Relaxed structures from a DFT study of perovskite SrTiO3 with 1 In for Ti and 1 F for O in 8 formula units; lowest arrangement found, stress-free

They can include metastable forms, forms that only their symmetry keeps from distorting, and reference structures, such as a clean host or a free molecule. Many lattices were held, and may come from another functional. Learned potentials proposed many of the starting structures, and made any amorphous part.

A crystal, started in the perovskite structure (1 F, 1 In, 23 O, 8 Sr and 7 Ti atoms), relaxed in PBEsol with the lattice free:
40
Lattice="7.8394 -0.012 0.01 -0.012 7.8872 0.0056 0.01 0.0056 7.8372" pbc="T T T"
O 5.755 5.966 0.017
Sr 7.75 0.002 0.074
Sr 3.943 3.908 0.076
Sr 7.795 3.916 0.082
O 2.132 5.705 0.091
Sr 3.969 7.814 0.142
O 1.912 0.061 1.675
O -0.004 5.863 1.826
O 3.934 1.935 1.898
O 5.825 3.95 1.915
O 5.939 0.023 2.001
Ti 1.931 1.88 2.017
Ti 5.845 1.925 1.992
O 0.007 2.056 1.982
Ti 1.908 5.839 1.979
Ti 5.84 5.859 2.011
O 3.949 5.995 2.094
O 2.012 3.964 2.207
Sr 7.725 3.886 3.84
O 1.856 6.298 3.815
O 2.036 1.694 3.899
O 5.861 2.049 3.91
Sr 3.93 3.879 3.907
O 6.035 5.878 3.901
Sr 3.924 7.818 3.923
Sr 7.74 7.868 3.929
O 1.673 3.847 5.532
O 4.028 5.691 5.704
O 5.63 0.062 5.833
O 0.049 1.685 5.84
Ti 5.795 1.903 5.917
Ti 1.871 2.106 5.913
O 3.947 2.26 5.901
O 6.177 3.962 5.939
Ti 5.899 5.824 5.929
In 1.942 5.872 5.863
O 7.752 6.295 6.017
F 2.364 0.116 6.125
O 5.941 1.947 7.84
O 1.927 2.24 7.792

A crystal, started in the perovskite structure (1 F, 1 In, 23 O, 8 Sr and 7 Ti atoms), relaxed in r2SCAN+rVV10 with the lattice free:
40
Lattice="7.8508 -0.0092 0.0107 -0.0092 7.8852 0.0033 0.0107 0.0033 7.8508" pbc="T T T"
O 5.806 5.965 0.02
Sr 7.779 -0.003 0.064
Sr 3.948 3.922 0.067
Sr 7.814 3.923 0.074
O 2.074 5.72 0.09
Sr 3.977 7.83 0.119
O 1.919 0.058 1.704
O 3.941 1.935 1.921
O 5.838 3.949 1.921
O 7.845 5.857 1.889
O 5.943 0.023 2.004
Ti 1.94 1.888 2.013
Ti 5.86 1.935 1.989
O 0.008 2.049 1.977
Ti 1.922 5.845 1.982
Ti 5.855 5.869 2.002
O 3.953 5.985 2.056
O 2.015 3.958 2.195
O 1.897 6.265 3.827
O 2.022 1.707 3.911
O 5.881 2.041 3.918
Sr 3.945 3.899 3.914
Sr 7.749 3.899 3.851
O 5.993 5.876 3.911
Sr 3.94 7.835 3.918
Sr 7.766 7.866 3.919
O 1.684 3.845 5.575
O 5.648 0.058 5.848
O 4.03 5.695 5.778
O 0.049 1.689 5.862
Ti 5.813 1.906 5.92
Ti 1.882 2.1 5.916
O 3.951 2.234 5.901
O 6.171 3.957 5.944
Ti 5.909 5.832 5.929
In 1.948 5.872 5.874
O 7.765 6.272 5.987
F 2.339 0.104 6.123
O 1.946 2.208 7.81
O 5.936 1.945 7.854

A crystal, started in the perovskite structure (1 F, 1 In, 23 O, 8 Sr and 7 Ti atoms), relaxed in LDA with the lattice free:
40
Lattice="7.765 -0.015 0.0159 -0.0151 7.785 0.0077 0.0159 0.0076 7.7664" pbc="T T T"
O 5.857 1.896 0.013
O 5.705 5.891 0.03
Sr 7.688 0.007 0.079
Sr 3.914 3.866 0.065
Sr 7.735 3.874 0.074
O 2.081 5.606 0.093
Sr 3.938 7.735 0.141
O 1.886 0.043 1.661
O 7.752 5.759 1.847
O 3.891 1.891 1.905
O 5.757 3.887 1.899
O 5.888 0.009 1.998
Ti 1.925 1.878 1.984
Ti 5.803 1.92 1.968
O 0.001 2.031 1.959
Ti 1.908 5.787 1.964
Ti 5.796 5.805 1.982
O 3.899 5.917 2.071
O 1.997 3.895 2.201
Sr 7.657 3.852 3.799
O 1.842 6.219 3.79
Sr 7.686 -0.01 3.884
O 2.001 1.658 3.879
O 5.816 2.02 3.887
Sr 3.905 3.843 3.868
O 5.958 5.787 3.882
Sr 3.89 7.736 3.886
O 1.634 3.796 5.487
O 3.985 5.587 5.686
O 5.567 0.042 5.78
O 0.043 1.644 5.808
Ti 1.87 2.07 5.843
O 3.904 2.231 5.844
In 1.925 5.8 5.815
Ti 5.763 1.893 5.856
O 6.127 3.894 5.9
Ti 5.843 5.772 5.866
O 7.68 6.219 5.966
F 2.358 0.109 6.085
O 1.922 2.203 7.736
